Relaxed surfaces of Lu2Ni2Hg (Cmmm)

Miller indices refer to the conventional cell with roughly a = 3.8 Å, b = 13.8 Å, c = 3.5 Å. A slab's termination, or an adsorbate's site, needn't be the most stable one. Unless it was free, the lattice is the bulk crystal's, which may come from another functional.

A (010) slab (2 Hg, 4 Lu and 4 Ni atoms), relaxed in RPBE with the first 5 atoms held:
10
Lattice="3.621 0 0 0 3.9411 0 0 0 27.3273" pbc="T T F"
Lu 0 0 6.441
Ni 1.811 1.971 7.199
Ni 1.811 0 8.612
Lu 0 1.971 9.503
Hg 1.811 0 11.442
Lu 0 1.971 13.367
Ni 1.811 0 14.257
Ni 1.811 1.971 15.647
Lu 0 0 16.454
Hg 1.811 1.971 18.455

A (010) slab with H added as an adsorbate (1 H, 8 Hg, 16 Lu and 16 Ni atoms), relaxed in RPBE with the first 20 atoms held:
41
Lattice="0 7.8822 0 -7.2421 -3.9411 0 0 0 27.3273" pbc="T T F"
Hg -5.432 -1.971 6.376
Hg -5.432 1.971 6.376
Hg -1.811 1.971 6.376
Hg -1.811 5.912 6.376
Lu -3.621 0 8.376
Lu 0 0 8.376
Lu -3.621 3.941 8.376
Lu 0 3.941 8.376
Ni -5.432 -1.971 9.187
Ni -5.432 1.971 9.187
Ni -1.811 1.971 9.187
Ni -1.811 5.912 9.187
Ni -5.432 0 10.592
Ni -1.811 0 10.592
Ni -5.432 3.941 10.592
Ni -1.811 3.941 10.592
Lu -3.621 -1.971 11.442
Lu -3.621 1.971 11.442
Lu 0 1.971 11.442
Lu 0 5.912 11.442
Hg -5.432 0.015 13.372
Hg -1.811 0.002 13.38
Hg -5.432 3.936 13.368
Hg -1.81 3.943 13.38
Lu -7.229 -1.96 15.31
Lu -3.634 -1.96 15.31
Lu -3.62 1.977 15.305
Lu -0.001 5.918 15.305
Ni -5.432 -0.049 16.219
Ni -1.8 0.01 16.208
Ni -5.432 3.971 16.177
Ni -1.821 3.951 16.208
Ni -5.432 1.971 17.562
Ni -1.792 1.981 17.611
Ni -1.829 5.922 17.611
Ni -5.432 -1.935 17.789
Lu -3.617 0.037 18.364
Lu -7.206 3.945 18.365
Lu -3.657 3.945 18.365
Lu -0.004 3.978 18.364
H -5.432 -2.532 19.272

A (010) slab with H added as an adsorbate (1 H, 8 Hg, 16 Lu and 16 Ni atoms), relaxed in RPBE with the first 20 atoms held:
41
Lattice="0 7.8822 0 -7.2421 -3.9411 0 0 0 27.3273" pbc="T T F"
Hg -5.432 -1.971 6.376
Hg -5.432 1.971 6.376
Hg -1.811 1.971 6.376
Hg -1.811 5.912 6.376
Lu -3.621 0 8.376
Lu 0 0 8.376
Lu -3.621 3.941 8.376
Lu 0 3.941 8.376
Ni -5.432 -1.971 9.187
Ni -5.432 1.971 9.187
Ni -1.811 1.971 9.187
Ni -1.811 5.912 9.187
Ni -5.432 0 10.592
Ni -1.811 0 10.592
Ni -5.432 3.941 10.592
Ni -1.811 3.941 10.592
Lu -3.621 -1.971 11.442
Lu -3.621 1.971 11.442
Lu 0 1.971 11.442
Lu 0 5.912 11.442
Hg -5.43 0.009 13.378
Hg -1.813 0.001 13.383
Hg -5.43 3.932 13.378
Hg -1.813 3.94 13.383
Lu -7.23 -1.971 15.318
Lu -3.629 -1.971 15.31
Lu -7.237 1.971 15.31
Lu -3.625 1.971 15.319
Ni -5.432 -0.036 16.205
Ni -1.809 0.005 16.214
Ni -1.809 3.936 16.214
Ni -5.432 3.977 16.205
Ni -5.422 1.971 17.59
Ni -1.794 1.971 17.624
Ni -1.799 5.912 17.595
Ni -5.425 -1.971 17.781
Lu -7.228 0.011 18.364
Lu -3.631 -0.008 18.375
Lu -7.228 3.93 18.364
Lu -3.631 3.949 18.375
H -5.041 -1.971 19.322

A (010) slab with CO added as an adsorbate (1 C, 8 Hg, 16 Lu, 16 Ni and 1 O atoms), relaxed in RPBE with the first 20 atoms held:
42
Lattice="0 7.8822 0 -7.2421 -3.9411 0 0 0 27.3273" pbc="T T F"
Hg -5.432 -1.971 6.376
Hg -5.432 1.971 6.376
Hg -1.811 1.971 6.376
Hg -1.811 5.912 6.376
Lu -3.621 0 8.376
Lu 0 0 8.376
Lu -3.621 3.941 8.376
Lu 0 3.941 8.376
Ni -5.432 -1.971 9.187
Ni -5.432 1.971 9.187
Ni -1.811 1.971 9.187
Ni -1.811 5.912 9.187
Ni -5.432 0 10.592
Ni -1.811 0 10.592
Ni -5.432 3.941 10.592
Ni -1.811 3.941 10.592
Lu -3.621 -1.971 11.442
Lu -3.621 1.971 11.442
Lu 0 1.971 11.442
Lu 0 5.912 11.442
Hg -5.433 0.004 13.379
Hg -1.812 0.004 13.402
Hg -5.433 3.934 13.359
Hg -1.81 3.948 13.4
Lu -0.047 1.981 15.305
Lu -3.576 5.921 15.307
Lu -3.594 1.969 15.368
Lu -0.029 5.918 15.371
Ni -5.435 0.045 16.136
Ni -5.426 3.885 16.082
Ni -1.83 0.005 16.312
Ni -1.795 3.946 16.304
Ni -5.43 -2.018 17.355
Ni -5.437 1.99 17.588
Ni -1.862 1.97 17.672
Ni -1.777 5.91 17.676
Lu -7.151 -3.862 18.464
Lu -7.138 -0.071 18.512
Lu -3.745 -0.073 18.513
Lu -3.712 4.002 18.452
C -5.483 -2.042 19.214
O -5.428 -0.884 19.927

A (010) slab with CO added as an adsorbate (1 C, 8 Hg, 16 Lu, 16 Ni and 1 O atoms), relaxed in RPBE with the first 20 atoms held:
42
Lattice="0 7.8822 0 -7.2421 -3.9411 0 0 0 27.3273" pbc="T T F"
Hg -5.432 -1.971 6.376
Hg -5.432 1.971 6.376
Hg -1.811 1.971 6.376
Hg -1.811 5.912 6.376
Lu -3.621 0 8.376
Lu 0 0 8.376
Lu -3.621 3.941 8.376
Lu 0 3.941 8.376
Ni -5.432 -1.971 9.187
Ni -5.432 1.971 9.187
Ni -1.811 1.971 9.187
Ni -1.811 5.912 9.187
Ni -5.432 0 10.592
Ni -1.811 0 10.592
Ni -5.432 3.941 10.592
Ni -1.811 3.941 10.592
Lu -3.621 -1.971 11.442
Lu -3.621 1.971 11.442
Lu 0 1.971 11.442
Lu 0 5.912 11.442
Hg -5.432 0.011 13.388
Hg -1.811 0 13.375
Hg -5.432 3.93 13.388
Hg -1.811 3.942 13.375
Lu -7.219 -1.971 15.312
Lu -3.646 -1.97 15.315
Lu -3.619 1.971 15.3
Lu -0.004 5.912 15.301
Ni -5.433 -0.066 16.246
Ni -1.812 0 16.178
Ni -1.81 3.941 16.178
Ni -5.433 4.009 16.247
Ni -5.434 1.971 17.565
Ni -1.754 1.971 17.581
Ni -1.866 5.912 17.583
Ni -5.432 -1.971 17.922
Lu -3.593 3.869 18.35
Lu -3.595 0.073 18.351
Lu -0.027 4.013 18.352
Lu -0.029 7.811 18.351
C -5.431 -1.972 19.679
O -5.423 -1.98 20.876
